Relaxed point defects in MgCd2Te3 (Cc)

Each is one defect in a periodic cell, named by the atoms that it adds and removes. Nearby atoms may have rearranged, and its site needn't be the most stable one. Unless it was free, the lattice is the bulk crystal's, which may come from another functional.

One interstitial Zn atom (Cd32Mg16Te48Zn, charge +2), relaxed in r2SCAN+rVV10:
97
Lattice="-15.8919 0 -0.0008 -7.946 13.7657 -0.0004 5.3015 0 -14.9964" pbc="T T T"
Mg -10.596 1.176 -14.971
Mg -2.69 1.167 -14.984
Cd -6.637 3.475 -14.968
Cd 1.334 3.499 -14.965
Cd -10.588 5.743 -14.974
Cd -2.645 5.752 -14.98
Mg -14.581 8.036 -14.986
Mg -6.621 8.005 -14.971
Cd -10.636 10.337 -14.969
Cd -2.649 10.322 -14.953
Cd -14.567 12.637 -14.982
Cd -6.632 12.634 -14.761
Te -7.979 1.165 -14.066
Te -0.054 1.197 -14.087
Te -11.906 3.43 -14.052
Te -3.969 3.438 -14.06
Te -11.961 8.034 -14.064
Te -4.01 8.04 -14.055
Te -15.875 10.313 -14.068
Te -7.952 10.279 -14.083
Te -7.946 5.782 -14.002
Te 0.003 5.788 -14.017
Te -11.91 12.667 -14.035
Te -3.942 12.665 -14.033
Cd -7.955 1.199 -11.255
Cd 0.021 1.181 -11.25
Cd -4.013 3.477 -11.252
Cd -11.923 8.02 -11.253
Cd -15.918 10.306 -11.259
Mg -11.939 12.655 -11.272
Cd -11.929 3.455 -11.236
Mg -7.974 5.775 -11.228
Mg -0.015 5.761 -11.247
Cd -3.978 8.044 -11.238
Cd -7.937 10.307 -11.245
Mg -3.987 12.644 -11.239
Te -13.233 10.373 -10.369
Te -9.303 12.632 -10.382
Te -5.293 1.138 -10.309
Te 2.66 1.135 -10.279
Te -9.268 3.502 -10.311
Te -1.34 3.473 -10.327
Te -13.293 5.744 -10.312
Te -5.353 5.765 -10.313
Te -9.284 8.04 -10.25
Te -1.325 8.007 -10.278
Te -5.281 10.374 -10.314
Te -17.228 12.637 -10.34
Mg -5.354 1.245 -7.574
Cd -13.339 10.232 -7.6
Cd -17.424 12.642 -7.561
Cd -9.109 12.652 -7.61
Mg -13.231 1.171 -7.512
Cd -9.28 3.518 -7.505
Cd -1.261 3.63 -7.544
Cd -13.244 5.732 -7.505
Cd -5.347 5.778 -7.507
Mg -17.243 8.022 -7.517
Mg -9.294 8.049 -7.489
Cd -5.293 10.333 -7.502
Te -6.627 3.454 -6.551
Te -6.689 8.08 -6.55
Te -2.707 1.106 -6.544
Te -10.612 1.211 -6.541
Te -14.56 3.408 -6.537
Te -10.603 5.819 -6.513
Te -2.693 5.789 -6.509
Te -14.633 8.005 -6.547
Te -18.517 10.29 -6.536
Te -10.643 10.428 -6.514
Te -14.506 12.667 -6.507
Te -6.554 12.67 -6.511
Zn -11.952 12.687 -5.578
Cd -10.611 1.167 -3.712
Cd -14.564 3.465 -3.712
Cd -6.651 3.46 -3.734
Mg -10.598 5.735 -3.739
Mg -2.656 5.768 -3.729
Cd -14.587 8.023 -3.723
Cd -6.614 8.023 -3.727
Cd -18.569 10.323 -3.708
Mg -14.684 12.632 -3.666
Mg -6.611 12.638 -3.735
Cd -2.575 1.279 -3.637
Cd -10.532 10.206 -3.609
Te -11.954 12.628 -2.873
Te 0.055 1.125 -2.754
Te -7.952 1.152 -2.763
Te -11.909 3.488 -2.795
Te -3.991 3.519 -2.797
Te -15.938 5.738 -2.803
Te -7.989 5.751 -2.806
Te -11.938 7.966 -2.757
Te -3.969 8.007 -2.767
Te -15.898 10.338 -2.798
Te -7.887 10.37 -2.786
Te -19.896 12.631 -2.809

One interstitial Zn atom (Cd32Mg16Te48Zn), relaxed in r2SCAN+rVV10:
97
Lattice="-15.8919 0 -0.0008 -7.946 13.7657 -0.0004 5.3015 0 -14.9964" pbc="T T T"
Mg -10.569 1.149 -14.972
Mg -2.662 1.152 -14.975
Cd -6.61 3.464 -14.986
Cd 1.332 3.462 -14.962
Cd -2.64 5.747 -14.974
Cd -2.64 10.34 -14.991
Cd -14.547 12.617 -14.989
Cd -6.6 12.611 -14.951
Te -7.948 1.156 -14.058
Te -0.03 1.155 -14.068
Te -11.885 3.419 -14.07
Te -3.948 3.428 -14.05
Te -11.934 8.048 -14.092
Te -4.002 8.047 -14.067
Te -15.864 10.295 -14.072
Te -7.928 10.293 -14.06
Te -7.922 5.778 -14.034
Te 0.024 5.784 -14.032
Te -11.891 12.649 -14.024
Te -3.933 12.66 -14.025
Mg -7.948 5.747 -11.258
Mg -0.002 5.752 -11.257
Cd -11.903 8.029 -11.265
Mg -11.923 12.629 -11.252
Mg -3.989 12.627 -11.255
Cd -7.924 1.149 -11.231
Cd -0.001 1.153 -11.237
Cd -11.926 3.436 -11.245
Cd -3.977 3.431 -11.23
Cd -3.965 8.037 -11.242
Cd -15.89 10.313 -11.246
Cd -7.95 10.313 -11.241
Te -17.261 12.617 -10.357
Te -5.268 1.119 -10.256
Te 2.661 1.121 -10.285
Te -9.254 3.473 -10.339
Te -1.302 3.485 -10.328
Te -13.274 5.739 -10.327
Te -5.328 5.74 -10.334
Te -9.252 7.998 -10.284
Te -1.307 8.002 -10.282
Te -13.213 10.346 -10.348
Te -5.282 10.356 -10.317
Te -9.302 12.614 -10.328
Mg -13.263 1.146 -7.51
Mg -5.32 1.115 -7.468
Cd -9.32 3.47 -7.519
Cd -1.305 3.479 -7.509
Cd -13.241 5.742 -7.5
Cd -5.295 5.762 -7.513
Mg -17.224 8.025 -7.507
Mg -9.278 8.034 -7.509
Cd -13.244 10.288 -7.531
Cd -5.308 10.328 -7.494
Cd -17.276 12.595 -7.535
Cd -9.246 12.605 -7.505
Te -10.643 1.151 -6.581
Te -2.618 1.158 -6.579
Te -14.542 3.422 -6.568
Te -6.645 3.467 -6.603
Te -14.609 8.019 -6.57
Te -6.665 8.038 -6.569
Te -18.545 10.277 -6.566
Te -10.586 10.301 -6.568
Te -14.609 12.565 -6.621
Te -10.589 5.789 -6.534
Te -2.641 5.77 -6.532
Te -6.595 12.649 -6.533
Zn -5.227 1.215 -4.66
Mg -10.603 5.765 -3.761
Mg -2.64 5.758 -3.754
Mg -6.596 12.611 -3.76
Mg -14.529 12.707 -3.82
Cd -2.515 1.129 -3.692
Cd -10.635 1.159 -3.748
Cd -14.547 3.477 -3.748
Cd -6.686 3.483 -3.732
Cd -14.568 8.066 -3.746
Cd -6.594 8.05 -3.749
Cd -18.505 10.316 -3.744
Cd -10.569 10.289 -3.741
Te 0.112 1.13 -2.755
Te -11.89 3.503 -2.813
Te -3.935 3.496 -2.799
Te -15.919 5.758 -2.825
Te -7.988 5.78 -2.806
Te -11.912 8.003 -2.784
Te -3.939 8.01 -2.787
Te -15.832 10.418 -2.844
Te -7.906 10.361 -2.819
Te -19.883 12.599 -2.82
Te -11.893 12.578 -2.779
Te -8.003 1.141 -2.744
Cd -15.881 5.745 -0.001
Mg -19.858 8.031 -0.014
Mg -11.921 8.035 -0.008
Cd -15.884 10.35 -0.026

One interstitial Zn atom (Cd32Mg16Te48Zn, charge +1, atomic moments summing to 0.6 μB), relaxed in r2SCAN+rVV10:
97
Lattice="-15.8919 0 -0.0008 -7.946 13.7657 -0.0004 5.3015 0 -14.9964" pbc="T T T"
Mg -10.577 1.156 -14.982
Cd -6.614 3.46 -14.984
Cd 1.339 3.471 -14.973
Cd -10.574 5.737 -14.987
Cd -2.63 5.737 -14.988
Mg -6.611 8.013 -14.985
Cd -10.599 10.332 -14.983
Cd -2.634 10.326 -14.971
Cd -14.55 12.622 -14.991
Cd -6.606 12.62 -14.87
Te -7.956 1.155 -14.07
Te -0.03 1.17 -14.075
Te -11.889 3.416 -14.063
Te -3.948 3.417 -14.066
Te -11.942 8.032 -14.074
Te -3.993 8.033 -14.068
Te -15.857 10.297 -14.071
Te -7.928 10.28 -14.068
Te -7.923 5.77 -14.024
Te 0.024 5.779 -14.031
Te -11.891 12.656 -14.039
Te -3.928 12.658 -14.032
Cd 0.029 1.168 -11.251
Mg 0.006 5.75 -11.258
Cd -11.905 8.019 -11.256
Cd -15.898 10.307 -11.254
Mg -11.918 12.638 -11.27
Mg -3.971 12.629 -11.254
Cd -7.933 1.165 -11.25
Cd -11.909 3.437 -11.242
Cd -3.973 3.445 -11.248
Mg -7.944 5.748 -11.25
Cd -3.958 8.029 -11.245
Cd -7.928 10.304 -11.245
Te -13.215 10.361 -10.354
Te -9.288 12.622 -10.361
Te -5.272 1.118 -10.29
Te 2.676 1.117 -10.284
Te -9.244 3.481 -10.317
Te -1.302 3.482 -10.332
Te -13.269 5.734 -10.323
Te -5.324 5.739 -10.321
Te -9.255 8.004 -10.283
Te -1.301 7.997 -10.284
Te -5.267 10.36 -10.321
Te -17.234 12.622 -10.349
Cd -13.287 10.264 -7.563
Cd -9.157 12.632 -7.567
Mg -13.228 1.158 -7.514
Mg -5.316 1.182 -7.534
Cd -9.264 3.474 -7.502
Cd -1.265 3.549 -7.527
Cd -13.219 5.73 -7.508
Cd -5.292 5.746 -7.505
Mg -17.221 8.019 -7.516
Mg -9.244 7.99 -7.521
Cd -5.286 10.321 -7.504
Cd -17.339 12.618 -7.544
Te -10.617 1.179 -6.562
Te -2.648 1.171 -6.57
Te -14.526 3.416 -6.557
Te -6.6 3.425 -6.564
Te -14.604 8.008 -6.562
Te -6.65 8.039 -6.564
Te -18.522 10.274 -6.557
Te -10.576 10.314 -6.561
Te -10.573 5.783 -6.525
Te -2.642 5.784 -6.523
Te -14.599 12.644 -6.549
Te -6.56 12.656 -6.524
Zn -11.937 12.648 -5.605
Mg -10.585 5.733 -3.75
Cd -10.59 1.156 -3.737
Cd -2.592 1.227 -3.677
Cd -14.552 3.447 -3.736
Cd -6.63 3.445 -3.744
Mg -2.641 5.756 -3.748
Cd -14.567 8.023 -3.737
Cd -6.599 8.021 -3.741
Cd -10.542 10.242 -3.671
Cd -18.546 10.313 -3.734
Mg -14.623 12.628 -3.715
Mg -6.6 12.63 -3.746
Te -7.931 1.131 -2.778
Te 0.052 1.118 -2.768
Te -11.892 3.477 -2.81
Te -3.968 3.502 -2.805
Te -15.918 5.731 -2.816
Te -7.971 5.739 -2.818
Te -11.913 7.973 -2.771
Te -3.95 7.998 -2.775
Te -15.876 10.346 -2.813
Te -7.887 10.361 -2.804
Te -19.879 12.62 -2.82
Te -11.94 12.617 -2.793
Mg -7.956 1.151 0.001
Mg -19.863 8.026 -0.002
